Relaxed structures from a DFT study of these cases:
- bis(acetylacetonato)dioxomolybdenum adsorbed on a full inhibitor layer of butanethiol (bound by BuSH → C4H9S* + ½ H2; 5.9 per nm²) on bare Mo(110)
- the reaction MoO2(acac)2 → C10H13MoO6* + H* (by C-H scission; MoO2(acac)2 = bis(acetylacetonato)dioxomolybdenum) at a full inhibitor layer of butanethiol (bound by BuSH → C4H9S* + ½ H2; 5.9 per nm²) on bare Mo(110)
- the reaction MoO2(acac)2 → MoO(acac)2* + O* (MoO2(acac)2 = bis(acetylacetonato)dioxomolybdenum) at a full inhibitor layer of butanethiol (bound by BuSH → C4H9S* + ½ H2; 5.9 per nm²) on bare Mo(110)
- the reaction [C4H9S]* + MoO2(acac)2 → acac* + [C4H9S]MoO2(acac) (MoO2(acac)2 = bis(acetylacetonato)dioxomolybdenum) at a full inhibitor layer of butanethiol (bound by BuSH → C4H9S* + ½ H2; 5.9 per nm²) on bare Mo(110)
- bis(acetylacetonato)dioxomolybdenum adsorbed on a full inhibitor layer of butanethiol (bound by BuSH → C4H9S* + ½ H2; 5.9 per nm²), less one molecule per cell, on bare Mo(110)
- the reaction MoO2(acac)2 → C10H13MoO6* + H* (by C-H scission; MoO2(acac)2 = bis(acetylacetonato)dioxomolybdenum) at a full inhibitor layer of butanethiol (bound by BuSH → C4H9S* + ½ H2; 5.9 per nm²), less one molecule per cell, on bare Mo(110)
- the reaction [C4H9S]* + MoO2(acac)2 → acac* + [C4H9S]MoO2(acac) (MoO2(acac)2 = bis(acetylacetonato)dioxomolybdenum) at a full inhibitor layer of butanethiol (bound by BuSH → C4H9S* + ½ H2; 5.9 per nm²), less one molecule per cell, on bare Mo(110)
- the reaction MoO2(acac)2 → MoO(acac)2* + O* (MoO2(acac)2 = bis(acetylacetonato)dioxomolybdenum) at a full inhibitor layer of butanethiol (bound by BuSH → C4H9S* + ½ H2; 5.9 per nm²), less one molecule per cell, on bare Mo(110)

They can include metastable forms and reference structures, such as a clean host or a free molecule. Learned potentials proposed many of the starting structures, and made any amorphous part.

A slab (C42H86Mo89O6S8), relaxed in r2SCAN+rVV10 with the first 44 atoms held:
231
Lattice="12.9631 0 0 -6.1003 11.8623 0 0 0 32.5" pbc="T T F"
Mo 6.482 0 6
Mo 9.15 0.539 6
Mo 11.819 1.078 6
Mo 1.525 1.618 6
Mo 4.194 2.157 6
Mo 6.863 2.696 6
Mo 9.532 3.235 6
Mo -0.762 3.774 6
Mo 1.906 4.314 6
Mo 4.575 4.853 6
Mo 7.244 5.392 6
Mo -3.05 5.931 6
Mo -0.381 6.47 6
Mo 2.288 7.01 6
Mo 4.957 7.549 6
Mo 7.625 8.088 6
Mo -2.669 8.627 6
Mo 0 9.166 6
Mo 2.669 9.706 6
Mo 5.338 10.245 6
Mo -4.957 10.784 6
Mo -2.288 11.323 6
Mo 0 0 8.223
Mo 2.669 0.539 8.223
Mo 5.338 1.078 8.223
Mo 8.007 1.618 8.223
Mo 10.676 2.157 8.223
Mo 0.381 2.696 8.223
Mo 3.05 3.235 8.223
Mo 5.719 3.774 8.223
Mo 8.388 4.314 8.223
Mo -1.906 4.853 8.223
Mo 0.763 5.392 8.223
Mo 3.431 5.931 8.223
Mo 6.1 6.47 8.223
Mo 8.769 7.01 8.223
Mo -1.525 7.549 8.223
Mo 1.144 8.088 8.223
Mo 3.813 8.627 8.223
Mo 6.482 9.166 8.223
Mo -3.813 9.706 8.223
Mo -1.144 10.245 8.223
Mo 1.525 10.784 8.223
Mo 4.194 11.323 8.223
Mo 11.795 1.092 10.437
Mo 1.547 1.603 10.438
Mo 6.841 2.718 10.447
Mo 1.885 4.348 10.435
Mo 7.263 5.365 10.427
Mo -3.047 5.948 10.446
Mo 2.309 7 10.439
Mo 4.971 7.546 10.448
Mo 7.606 8.095 10.444
Mo -2.656 8.613 10.45
Mo 2.649 9.724 10.433
Mo 5.362 10.218 10.424
Mo -2.311 11.34 10.423
Mo 0.392 11.845 10.434
Mo 9.139 0.541 10.455
Mo 4.184 2.166 10.458
Mo 9.556 3.238 10.499
Mo -0.775 3.761 10.467
Mo 4.552 4.858 10.465
Mo -0.387 6.465 10.496
Mo 0.007 9.167 10.454
Mo -4.956 10.778 10.462
Mo 3.818 8.654 12.548
Mo 5.31 1.051 12.562
Mo 7.967 1.609 12.574
Mo 0.401 2.707 12.564
Mo 3.052 3.27 12.625
Mo 8.383 4.316 12.646
Mo 0.854 5.426 12.603
Mo 6.141 6.454 12.57
Mo 8.774 6.981 12.595
Mo 1.162 8.061 12.606
Mo -3.808 9.688 12.571
Mo -1.155 10.264 12.56
Mo 4.217 11.278 12.571
Mo 6.838 11.835 12.558
Mo 10.632 2.079 12.737
Mo 5.761 3.767 12.706
Mo -1.894 4.859 12.734
Mo 3.441 5.928 12.679
Mo -1.489 7.564 12.73
Mo 6.485 9.148 12.749
Mo 2.631 0.52 12.765
Mo 1.518 10.783 12.759
S 4.933 7.534 14.339
S 9.042 0.36 14.353
S 4.002 1.959 14.373
S -0.983 3.315 14.375
S 0.116 9.369 14.373
S -4.855 10.969 14.389
S -2.824 6.499 14.502
S 7.24 3.587 14.667
H 1.493 3.872 15.74
H 7.496 5.768 15.736
H -2.621 8.449 15.848
H 0.514 5.302 15.959
H 1.157 0.748 16.097
H 4.325 3.51 16.117
C 7.306 4.757 16.108
C -2.818 7.41 16.125
C 9.093 0.204 16.198
H 11.2 0.555 16.239
C 4.124 2.438 16.166
C -0.566 3.46 16.162
C 4.905 7.467 16.188
H 6.798 8.483 16.232
C 0.167 9.811 16.178
H 0.327 10.892 16.174
C -4.866 11.521 16.167
C 0.682 4.29 16.35
H 6.145 1.794 16.371
H 2.187 9.151 16.396
H 2.995 10.989 16.377
H -2.743 11.341 16.375
H -0.425 2.436 16.51
H 5.172 6.443 16.45
H 9.117 7.335 16.492
H 3.867 7.638 16.479
H 8.159 0.634 16.569
H 3.127 2.293 16.591
H 9.352 4.356 16.585
H 6.32 4.726 16.581
H -0.835 9.613 16.565
H 7.176 11.125 16.601
H 10.224 1.948 16.686
H -1.435 3.888 16.668
H -0.816 6.928 16.711
H 5.437 9.479 16.726
C 10.31 0.865 16.803
C 5.861 8.469 16.807
C 5.206 1.705 16.929
C 1.242 9.081 16.949
C -3.644 11.089 16.945
H 4.972 0.637 16.983
H 1.009 8.013 16.999
C 8.371 4.251 17.067
C -1.825 6.873 17.131
H -3.646 9.999 17.051
H 8.219 3.174 17.211
H -2.03 5.816 17.321
H 3.189 4.862 17.529
H 2.111 6.249 17.593
C 1.096 4.357 17.815
C 2.299 5.261 18.02
H 2.655 0.963 18.19
H 1.317 3.344 18.177
H -1.667 8.699 18.249
C 10.473 0.498 18.278
C 5.38 2.274 18.336
H 5.594 3.346 18.271
H 8.578 5.996 18.317
H 6.618 7.116 18.28
C 6.157 8.106 18.26
H 1.558 10.738 18.28
C -3.607 11.75 18.324
H -0.369 0.939 18.405
H 0.252 4.713 18.418
C 8.361 4.929 18.432
C -1.891 7.646 18.444
H 8.003 9.225 18.425
C 1.413 9.655 18.355
H 4.475 11.273 18.362
H 3.511 9.193 18.539
H 7.438 1.653 18.587
H -1.576 11.11 18.744
H 9.558 0.758 18.823
H -2.919 7.625 18.824
H 5.226 7.985 18.818
H -4.587 11.647 18.799
C 11.668 1.177 18.935
H 4.437 2.203 18.891
H 11.558 2.263 18.935
H 7.357 4.868 18.863
H 0.485 9.515 18.922
H 10.379 4.343 18.994
C 7.058 9.106 18.96
H 6.588 10.094 19.026
C 6.486 1.581 19.12
H 2.547 5.39 19.072
C 2.586 9.038 19.1
H 0.092 7.111 19.162
H 2.472 7.961 19.24
C -2.543 11.174 19.248
H 6.27 0.52 19.262
C 9.361 4.3 19.394
O 5.078 5.521 19.517
C -0.944 7.119 19.513
H 9.117 3.249 19.57
H -2.816 10.168 19.572
H -1.203 6.098 19.803
H 11.786 0.853 19.972
H 7.289 8.774 19.973
H 6.617 2.042 20.1
H 2.722 9.489 20.086
H -2.407 11.793 20.137
H 1.823 1.903 20.223
H 9.353 4.803 20.363
H -0.988 7.74 20.409
O 3.61 3.66 21.035
Mo 5.04 5.091 21.169
C 1.743 2.262 21.252
C 2.36 3.621 21.354
O 6.337 4.015 21.413
H 0.696 2.266 21.546
O 3.262 6.36 21.455
H 1.225 7.959 21.595
C 1.608 4.711 21.767
C 2.096 6.03 21.814
O 5.945 6.808 21.781
H 2.301 1.562 21.878
H 5.954 9.435 21.941
H 0.576 4.537 22.04
C 1.218 7.139 22.314
H 0.196 6.816 22.5
H 7.49 8.791 22.495
C 5.815 7.522 22.846
C 6.432 8.882 22.753
H 1.651 7.526 23.241
O 4.569 4.951 23.313
H 6.333 9.441 23.681
C 5.171 7.122 24.007
C 4.603 5.848 24.199
H 5.145 7.821 24.831
H 2.952 5.228 25.382
C 4.003 5.491 25.528
H 4.5 4.6 25.915
H 4.08 6.297 26.254

A slab (C42H86Mo89O6S8), relaxed in r2SCAN+rVV10 with the first 44 atoms held:
231
Lattice="12.9631 0 0 -6.1003 11.8623 0 0 0 32.5" pbc="T T F"
Mo 6.482 0 6
Mo 9.15 0.539 6
Mo 11.819 1.078 6
Mo 1.525 1.618 6
Mo 4.194 2.157 6
Mo 6.863 2.696 6
Mo 9.532 3.235 6
Mo -0.762 3.774 6
Mo 1.906 4.314 6
Mo 4.575 4.853 6
Mo 7.244 5.392 6
Mo -3.05 5.931 6
Mo -0.381 6.47 6
Mo 2.288 7.01 6
Mo 4.957 7.549 6
Mo 7.625 8.088 6
Mo -2.669 8.627 6
Mo 0 9.166 6
Mo 2.669 9.706 6
Mo 5.338 10.245 6
Mo -4.957 10.784 6
Mo -2.288 11.323 6
Mo 0 0 8.223
Mo 2.669 0.539 8.223
Mo 5.338 1.078 8.223
Mo 8.007 1.618 8.223
Mo 10.676 2.157 8.223
Mo 0.381 2.696 8.223
Mo 3.05 3.235 8.223
Mo 5.719 3.774 8.223
Mo 8.388 4.314 8.223
Mo -1.906 4.853 8.223
Mo 0.763 5.392 8.223
Mo 3.431 5.931 8.223
Mo 6.1 6.47 8.223
Mo 8.769 7.01 8.223
Mo -1.525 7.549 8.223
Mo 1.144 8.088 8.223
Mo 3.813 8.627 8.223
Mo 6.482 9.166 8.223
Mo -3.813 9.706 8.223
Mo -1.144 10.245 8.223
Mo 1.525 10.784 8.223
Mo 4.194 11.323 8.223
Mo 11.792 1.098 10.417
Mo 1.549 1.606 10.443
Mo 6.843 2.706 10.449
Mo 1.89 4.343 10.437
Mo 7.268 5.377 10.416
Mo -3.041 5.953 10.447
Mo 2.312 6.994 10.429
Mo 4.968 7.553 10.449
Mo 7.606 8.098 10.437
Mo -2.655 8.613 10.447
Mo 0.004 9.168 10.441
Mo 2.658 9.721 10.448
Mo 5.358 10.227 10.433
Mo -2.306 11.346 10.426
Mo 6.509 0.002 10.473
Mo 9.139 0.528 10.464
Mo 4.184 2.158 10.468
Mo 9.531 3.236 10.512
Mo -0.771 3.764 10.454
Mo 4.564 4.861 10.463
Mo -0.389 6.461 10.501
Mo -4.96 10.78 10.45
Mo 12.913 0 12.542
Mo 5.282 1.067 12.598
Mo 0.397 2.72 12.561
Mo 3.074 3.256 12.645
Mo 5.736 3.799 12.636
Mo 8.382 4.312 12.601
Mo 0.857 5.421 12.604
Mo 6.163 6.485 12.57
Mo 8.762 6.98 12.597
Mo 1.177 8.039 12.586
Mo 3.833 8.661 12.554
Mo -3.799 9.689 12.551
Mo -1.182 10.272 12.561
Mo 4.197 11.322 12.6
Mo 10.659 2.125 12.653
Mo 3.448 5.926 12.667
Mo -1.468 7.595 12.746
Mo 6.497 9.187 12.736
Mo 2.589 0.494 12.769
Mo 7.972 1.637 12.784
Mo -1.901 4.879 12.768
Mo 1.461 10.733 12.754
S 4.802 7.333 14.345
S 0.04 9.229 14.347
S 8.881 0.091 14.402
S 3.852 1.817 14.397
S -1.004 3.277 14.379
S -5.024 10.807 14.357
S 7.223 3.279 14.542
S -2.798 6.515 14.468
H 9.179 4.026 15.725
H 1.459 3.724 15.755
H 7.849 5.193 15.83
C 8.112 4.137 15.939
H -2.716 8.316 16.007
H 5.014 5.779 16.117
C 4.802 6.852 16.128
C 8.91 0.025 16.238
H 0.756 0.412 16.189
C 3.775 1.987 16.239
C -0.59 3.276 16.177
H 0.495 5.121 16.163
C -2.833 7.242 16.173
H 2.248 8.947 16.219
C 0.18 9.499 16.183
C -5.333 11.181 16.157
H 10.98 0.549 16.283
H 0.287 10.582 16.276
H -0.465 2.223 16.434
H 3.92 3.055 16.415
C 0.668 4.072 16.431
H 6.795 7.598 16.394
H 6.62 10.813 16.357
H 5.804 1.384 16.509
H 2.758 1.718 16.535
H 3.788 7.008 16.501
H 9.115 7.057 16.535
H 2.902 10.826 16.47
H 7.939 0.387 16.588
H -0.782 9.213 16.614
H 9.905 1.874 16.689
H -1.454 3.665 16.721
H -0.799 6.84 16.719
H -3.302 10.823 16.735
H 4.64 0.101 16.794
C 10.065 0.801 16.832
H 1.18 7.684 16.77
C 1.344 8.766 16.815
C 5.836 7.615 16.93
C 4.826 1.168 16.957
H 5.544 8.671 17.002
C -1.804 6.671 17.118
H -4.406 9.513 17.136
C -4.31 10.603 17.108
H -1.936 5.587 17.181
H 7.869 2.509 17.326
C 7.754 3.597 17.31
H 6.702 3.801 17.542
H 3.138 4.725 17.523
C 1.132 3.977 17.882
H 1.96 5.961 17.939
H 1.443 2.947 18.101
H 9.699 4.027 18.112
C 2.275 4.938 18.158
H 6.345 5.968 18.203
C 10.225 0.469 18.314
C 5.99 6.996 18.314
H 3.692 8.912 18.27
C 1.553 9.228 18.26
H 1.581 10.322 18.276
C 4.852 1.489 18.45
C 8.651 4.213 18.383
H 8.526 5.302 18.374
H 4.369 11.266 18.409
H 1.73 0.408 18.459
H 12.262 1.183 18.54
C -1.93 7.27 18.516
H -1.702 8.341 18.479
C -4.476 11.179 18.513
H 5.024 2.56 18.59
H 0.295 4.191 18.556
H 9.262 0.601 18.821
H 6.908 0.91 18.791
H 5.014 6.9 18.795
H -2.974 7.197 18.841
H 7.911 7.898 18.755
H 3.867 1.291 18.888
C 2.825 8.686 18.895
H 0.679 8.947 18.861
H -5.498 10.99 18.862
C 11.286 1.301 19.017
H 11.035 2.365 18.999
H 2.793 7.604 19.03
H -0.352 11.486 19.117
C 5.915 0.702 19.201
H 2.62 4.899 19.19
H 0.011 6.603 19.242
C 6.931 7.767 19.223
H -2.453 10.753 19.154
H 6.541 8.765 19.446
C -1.041 6.578 19.538
C -3.476 10.617 19.512
H -1.325 5.528 19.649
H -3.636 9.548 19.666
H 8.552 2.596 19.828
C 8.373 3.673 19.778
H 3.003 9.133 19.876
O 5.069 4.545 19.951
H 11.388 1.001 20.061
H 7.336 3.848 20.061
H 7.074 7.237 20.168
H 5.93 0.971 20.259
H 0.867 1.873 20.447
H 9.014 4.151 20.524
H -1.124 7.05 20.519
H -3.553 11.116 20.48
H 1.39 7.854 21.217
O 2.944 3.211 21.268
C 0.782 2.341 21.43
C 1.712 3.508 21.507
H -0.254 2.626 21.604
Mo 4.682 4.203 21.582
O 3.292 5.92 21.587
C 1.244 4.776 21.815
C 2.053 5.928 21.835
O 5.562 2.811 22.008
H 0.187 4.889 22.013
C 1.441 7.265 22.136
H 1.088 1.594 22.167
O 5.964 5.623 22.279
H 0.438 7.18 22.55
H 6.736 8.162 22.49
H 2.088 7.807 22.828
H 7.954 7.045 23.078
C 5.95 6.377 23.323
C 6.974 7.469 23.301
O 3.933 4.33 23.638
H 7.014 8.015 24.24
C 5.084 6.242 24.398
C 4.131 5.214 24.517
H 5.182 6.945 25.212
H 2.236 5.208 25.469
C 3.287 5.118 25.754
H 3.41 4.127 26.195
H 3.531 5.88 26.49

A slab (C32H72Mo88S8), relaxed in r2SCAN+rVV10 with the first 44 atoms held:
200
Lattice="12.9631 0 0 -6.1003 11.8623 0 0 0 27.5" pbc="T T F"
Mo 6.482 0 6
Mo 9.15 0.539 6
Mo 11.819 1.078 6
Mo 1.525 1.618 6
Mo 4.194 2.157 6
Mo 6.863 2.696 6
Mo 9.532 3.235 6
Mo -0.762 3.774 6
Mo 1.906 4.314 6
Mo 4.575 4.853 6
Mo 7.244 5.392 6
Mo -3.05 5.931 6
Mo -0.381 6.47 6
Mo 2.288 7.01 6
Mo 4.957 7.549 6
Mo 7.625 8.088 6
Mo -2.669 8.627 6
Mo 0 9.166 6
Mo 2.669 9.706 6
Mo 5.338 10.245 6
Mo -4.957 10.784 6
Mo -2.288 11.323 6
Mo 0 0 8.223
Mo 2.669 0.539 8.223
Mo 5.338 1.078 8.223
Mo 8.007 1.618 8.223
Mo 10.676 2.157 8.223
Mo 0.381 2.696 8.223
Mo 3.05 3.235 8.223
Mo 5.719 3.774 8.223
Mo 8.388 4.314 8.223
Mo -1.906 4.853 8.223
Mo 0.763 5.392 8.223
Mo 3.431 5.931 8.223
Mo 6.1 6.47 8.223
Mo 8.769 7.01 8.223
Mo -1.525 7.549 8.223
Mo 1.144 8.088 8.223
Mo 3.813 8.627 8.223
Mo 6.482 9.166 8.223
Mo -3.813 9.706 8.223
Mo -1.144 10.245 8.223
Mo 1.525 10.784 8.223
Mo 4.194 11.323 8.223
Mo 9.149 0.549 10.445
Mo 11.797 1.1 10.43
Mo 1.55 1.604 10.444
Mo 1.886 4.35 10.436
Mo 7.256 5.364 10.429
Mo 9.906 5.938 10.439
Mo -2.654 8.618 10.441
Mo 2.648 9.724 10.429
Mo 5.367 10.209 10.414
Mo -2.308 11.331 10.434
Mo 0.379 11.847 10.436
Mo 4.181 2.164 10.466
Mo 6.854 2.695 10.472
Mo 9.559 3.247 10.495
Mo -0.77 3.759 10.46
Mo 4.553 4.856 10.461
Mo -0.388 6.465 10.492
Mo 2.3 7.006 10.451
Mo 4.968 7.549 10.453
Mo 7.612 8.089 10.46
Mo 0.011 9.175 10.462
Mo -4.956 10.778 10.459
Mo 3.825 8.669 12.545
Mo 4.187 11.293 12.548
Mo 6.836 11.841 12.536
Mo 5.301 1.041 12.576
Mo 7.943 1.611 12.575
Mo 0.401 2.711 12.571
Mo 3.057 3.269 12.631
Mo 8.379 4.335 12.643
Mo 0.855 5.436 12.607
Mo 6.145 6.46 12.575
Mo 8.752 6.982 12.612
Mo -1.516 7.532 12.62
Mo 1.126 8.077 12.643
Mo -3.776 9.682 12.567
Mo -1.137 10.237 12.607
Mo 5.746 3.771 12.697
Mo 3.434 5.937 12.682
Mo 1.556 10.817 12.691
Mo 2.612 0.507 12.774
Mo 10.638 2.09 12.754
Mo -1.917 4.862 12.755
Mo 6.487 9.173 12.767
S 4.883 7.5 14.333
S 3.929 1.909 14.385
S -0.983 3.337 14.383
S 0.314 9.611 14.431
S -4.927 10.875 14.363
S 9.442 0.588 14.452
S -2.765 6.429 14.522
S 7.213 3.556 14.639
H 11.439 0.498 15.738
H 7.391 5.723 15.742
H -0.817 7.273 15.679
H -2.146 8.445 15.673
H 1.309 3.992 15.944
C -1.889 7.398 15.857
C 10.428 0.162 15.978
H 4.33 10.93 15.988
H 0.708 11.382 15.997
H 1.02 0.568 16.14
H 3.963 3.476 16.147
C 7.16 4.714 16.093
H 0.264 5.386 16.072
C 0.449 10.33 16.148
C 3.86 2.388 16.183
C -0.756 3.505 16.208
C 4.677 7.346 16.168
C -5.023 11.336 16.163
H 4.703 6.274 16.377
H 3.675 7.723 16.384
H 2.849 2.148 16.526
C 0.443 4.387 16.49
H 6.13 4.687 16.463
H 6.741 7.817 16.53
H -0.57 10.272 16.543
H 6.987 10.944 16.523
H -2.92 11.083 16.506
H 5.909 1.897 16.552
H -0.612 2.49 16.593
H -1.688 3.91 16.609
H 5.643 9.171 16.732
H 2.448 9.779 16.72
H 9.151 4.344 16.763
C 5.754 8.096 16.922
C 4.938 1.76 17.042
H 1.25 8.523 16.977
C -3.867 10.856 17.011
H 4.779 0.68 17.121
C 8.131 4.212 17.144
C 1.419 9.604 17.056
H -3.915 9.766 17.119
C -2.286 6.958 17.249
C 9.917 0.729 17.284
H 10.024 1.819 17.293
H 7.992 3.132 17.265
H 8.845 0.522 17.386
H -2.134 5.879 17.365
H -3.357 7.138 17.397
H 2.891 4.885 17.768
H 1.896 6.336 17.774
C 0.768 4.496 17.977
H -0.416 7.513 18.148
H -1.622 8.781 18.149
H 2.323 0.745 18.247
C 2.009 5.345 18.222
H 11.75 0.307 18.328
H 5.127 3.469 18.327
C -1.483 7.707 18.306
C 4.968 2.389 18.434
H 0.916 3.491 18.392
H 8.128 5.967 18.398
C 5.692 7.817 18.419
H 4.463 10.884 18.408
C -3.91 11.528 18.384
C 10.678 0.112 18.457
H -0.09 4.925 18.51
C 7.991 4.886 18.503
C 1.244 10.047 18.509
H 5.827 6.743 18.584
H 1.484 11.112 18.594
H 7.03 1.871 18.848
H 4.691 8.054 18.793
H 7.744 8.381 18.836
H 0.187 9.957 18.777
H -4.909 11.402 18.815
H 3.989 2.275 18.913
H 6.969 4.743 18.873
H -1.866 11.06 18.927
H 10.003 4.399 19.149
H 6.577 9.675 19.095
C 6.737 8.599 19.202
C 6.05 1.798 19.327
H 2.21 5.477 19.288
H 3.146 9.36 19.293
H 1.841 8.185 19.446
C -2.869 10.998 19.357
H 5.861 0.742 19.529
C 8.977 4.329 19.521
C 2.08 9.25 19.499
H -3.06 9.951 19.602
H 8.771 3.275 19.717
C -1.862 7.341 19.733
C 10.227 0.619 19.819
H 10.437 1.685 19.928
H -1.647 6.29 19.941
H -2.931 7.493 19.909
H 9.151 0.477 19.954
H 6.109 2.317 20.286
H 6.707 8.36 20.268
H -2.866 11.565 20.29
H 8.93 4.863 20.472
H -1.313 7.945 20.459
H 1.907 9.583 20.525
H 10.736 0.093 20.629

A slab (C42H86Mo89O6S8), relaxed in r2SCAN+rVV10 with the first 44 atoms held:
231
Lattice="12.9631 0 0 -6.1003 11.8623 0 0 0 32.5" pbc="T T F"
Mo 6.482 0 6
Mo 9.15 0.539 6
Mo 11.819 1.078 6
Mo 1.525 1.618 6
Mo 4.194 2.157 6
Mo 6.863 2.696 6
Mo 9.532 3.235 6
Mo -0.762 3.774 6
Mo 1.906 4.314 6
Mo 4.575 4.853 6
Mo 7.244 5.392 6
Mo -3.05 5.931 6
Mo -0.381 6.47 6
Mo 2.288 7.01 6
Mo 4.957 7.549 6
Mo 7.625 8.088 6
Mo -2.669 8.627 6
Mo 0 9.166 6
Mo 2.669 9.706 6
Mo 5.338 10.245 6
Mo -4.957 10.784 6
Mo -2.288 11.323 6
Mo 0 0 8.223
Mo 2.669 0.539 8.223
Mo 5.338 1.078 8.223
Mo 8.007 1.618 8.223
Mo 10.676 2.157 8.223
Mo 0.381 2.696 8.223
Mo 3.05 3.235 8.223
Mo 5.719 3.774 8.223
Mo 8.388 4.314 8.223
Mo -1.906 4.853 8.223
Mo 0.763 5.392 8.223
Mo 3.431 5.931 8.223
Mo 6.1 6.47 8.223
Mo 8.769 7.01 8.223
Mo -1.525 7.549 8.223
Mo 1.144 8.088 8.223
Mo 3.813 8.627 8.223
Mo 6.482 9.166 8.223
Mo -3.813 9.706 8.223
Mo -1.144 10.245 8.223
Mo 1.525 10.784 8.223
Mo 4.194 11.323 8.223
Mo 11.811 1.104 10.411
Mo 9.51 3.229 10.448
Mo 4.563 4.859 10.448
Mo 7.257 5.371 10.417
Mo 2.303 7.006 10.444
Mo 7.6 8.103 10.421
Mo -2.66 8.611 10.444
Mo -0.013 9.151 10.434
Mo 2.652 9.708 10.441
Mo 5.343 10.24 10.447
Mo -4.958 10.794 10.447
Mo -2.314 11.36 10.408
Mo 9.123 0.514 10.453
Mo 1.534 1.654 10.521
Mo 4.194 2.157 10.461
Mo 6.852 2.707 10.459
Mo -0.758 3.791 10.509
Mo 1.891 4.33 10.475
Mo -3.028 5.94 10.45
Mo -0.382 6.483 10.48
Mo 4.976 7.563 10.454
Mo 0.407 11.857 10.451
Mo 10.617 2.107 12.527
Mo -3.797 9.679 12.533
Mo -1.148 10.241 12.523
Mo 12.9 0.019 12.565
Mo 5.306 1.027 12.561
Mo 8.413 4.334 12.606
Mo -1.895 4.856 12.63
Mo 3.52 5.938 12.625
Mo 6.134 6.482 12.581
Mo 8.792 6.98 12.568
Mo 1.209 8.041 12.633
Mo 3.856 8.642 12.571
Mo 4.207 11.326 12.615
Mo 2.608 0.482 12.746
Mo 3.115 3.274 12.716
Mo 5.755 3.806 12.664
Mo 0.876 5.344 12.682
Mo 1.458 10.714 12.676
Mo 8.005 1.597 12.756
Mo 0.315 2.746 12.797
Mo -1.53 7.551 12.783
Mo 6.54 9.224 12.753
H 1.94 6.576 13.698
S 3.961 1.702 14.399
S 5.298 7.858 14.359
S -0.197 9.101 14.377
S -4.908 10.945 14.364
S 2.645 11.842 14.435
S -1.478 2.968 14.538
S 7.25 3.359 14.516
H 2.591 3.844 14.594
C 1.49 4.083 14.584
S -2.999 6.552 14.608
H 0.969 3.092 14.752
H 11.366 0.83 15.606
H 8.046 7.402 15.745
H -3.662 8.625 15.697
H 1.012 0.895 15.856
C 11.072 1.826 15.949
C 1.383 4.788 15.887
H -0.756 4.991 15.931
H 7.576 5.292 15.878
C -3.852 7.574 15.916
H 9.983 1.849 16.026
H -1.885 9.121 16.025
H 0.986 11.24 16.031
H 4.103 3.311 16.14
C 7.253 4.283 16.139
C -0.848 9.446 16.08
H -0.852 10.537 16.139
C -5.086 11.684 16.059
C 1.966 11.701 16.144
C 3.939 2.233 16.174
C 5.371 7.739 16.183
H 7.911 0.879 16.435
H 6.203 4.321 16.441
H 5.976 6.858 16.392
H 4.341 7.513 16.445
H 6.883 11.389 16.395
H 2.917 2.069 16.527
O 2.507 4.969 16.511
C 0.151 5.097 16.507
H 5.332 9.846 16.612
H 5.965 1.784 16.687
H -3.039 11.566 16.687
H 6.916 9.105 16.822
H 9.175 3.836 16.992
C 5.844 8.946 16.969
H 2.849 9.908 16.978
H 4.857 0.48 17.07
C 4.964 1.57 17.07
H -0.154 2.274 17.146
H -0.14 7.722 17.134
C -4.028 11.285 17.056
H 3.852 11.347 17.105
C 11.719 2.24 17.249
C 8.116 3.674 17.227
C -0.109 8.81 17.229
H 0.95 9.068 17.205
H -4.019 10.198 17.154
C 2.824 10.986 17.167
H 7.974 2.589 17.26
H 9.438 6.038 17.322
C -3.408 7.122 17.285
H -2.34 7.317 17.392
H -1.554 3.254 17.483
O 2.677 7.454 17.597
C 0.049 5.296 17.874
H -2.091 5.035 17.983
O 4.635 5.511 17.988
H 11.636 0.305 18.15
H 1.883 1.15 18.329
Mo 2.992 5.915 18.27
H 7.716 7.454 18.305
H -4.178 8.824 18.33
C 1.779 0.061 18.412
C 11.339 1.326 18.404
H 4.885 3.214 18.434
C 8.762 7.738 18.427
C 5.504 8.684 18.443
H 10.25 1.307 18.502
C 4.789 2.128 18.48
H 4.421 8.727 18.541
C -0.731 9.263 18.548
H 1.188 10.987 18.546
C 2.234 11.3 18.542
H 8.306 0.527 18.647
C 7.76 4.245 18.599
C -1.245 5.288 18.608
H 7.831 5.335 18.572
H -1.792 8.999 18.56
H -0.714 10.358 18.584
O 1.042 5.431 18.683
H 5.76 7.648 18.686
H -5.37 11.745 18.653
H 3.762 1.956 18.803
H 6.709 4.04 18.803
H -1.419 6.262 19.063
H 6.785 1.745 19.212
H 5.896 10.65 19.28
H -1.153 4.571 19.425
H -2.403 11.596 19.376
C 5.754 1.573 19.512
H 7.233 9.528 19.465
C 6.147 9.607 19.463
H 0.05 2.001 19.606
H 9.675 3.981 19.589
C -3.461 11.405 19.554
H 5.637 0.497 19.66
C 11.962 1.734 19.734
C 8.631 3.696 19.721
O 3.002 4.241 19.706
H 3.022 9.627 19.689
H -3.58 10.328 19.686
H 8.599 2.604 19.758
C -3.74 7.367 19.832
H -0.069 7.613 19.809
C -0.032 8.704 19.779
H 1.024 8.972 19.777
C 2.944 10.714 19.75
H 3.951 11.117 19.852
H 9.25 6.287 19.98
H -2.742 7.755 20.048
O 3.114 6.925 20.081
H 11.45 2.595 20.165
H 2.365 0.02 20.497
H 11.907 0.924 20.468
H 5.613 2.063 20.48
H 5.795 9.363 20.469
H 8.541 7.784 20.578
H 8.303 4.067 20.694
H -0.484 9.088 20.698
H 2.396 10.96 20.664
C 2.775 4.187 20.944
H 3.344 2.145 21.171
H 1.612 2.43 21.185
C 2.911 6.609 21.308
C 2.571 2.822 21.534
C 2.712 5.319 21.776
H 2.054 8.423 21.996
H 3.803 8.364 22.117
C 2.895 7.773 22.252
H 2.57 2.835 22.623
H 2.533 5.176 22.832
H 2.809 7.462 23.29
